Relaxed structures from a DFT study of gaseous BCl2(NH2); name: aminodichloroborane

They can include metastable forms and fragments. An ion may have rearranged or come apart. Learned potentials proposed many of the starting structures.

The cation of BCl2(NH2) (1 B, 2 Cl, 2 H and 1 N atoms, charge +1, doublet), relaxed in ωB97X-D3(BJ):
6
pbc="F F F"
B 0.345 0.147 -0.596
Cl -0.01 -0.885 -1.899
Cl 1.4 1.475 -0.504
N -0.399 -0.169 0.688
H -1.401 -0.383 0.708
H 0.064 -0.184 1.602

The anion of BCl2(NH2) (1 B, 2 Cl, 2 H and 1 N atoms, charge -1, doublet), relaxed in ωB97X-D3(BJ):
6
pbc="F F F"
B -0.266 0.597 -0.008
Cl -0.3 1.14 -1.81
Cl 0.849 1.688 1.044
N 0.103 -0.836 0.118
H 0.114 -1.149 1.079
H -0.5 -1.44 -0.422
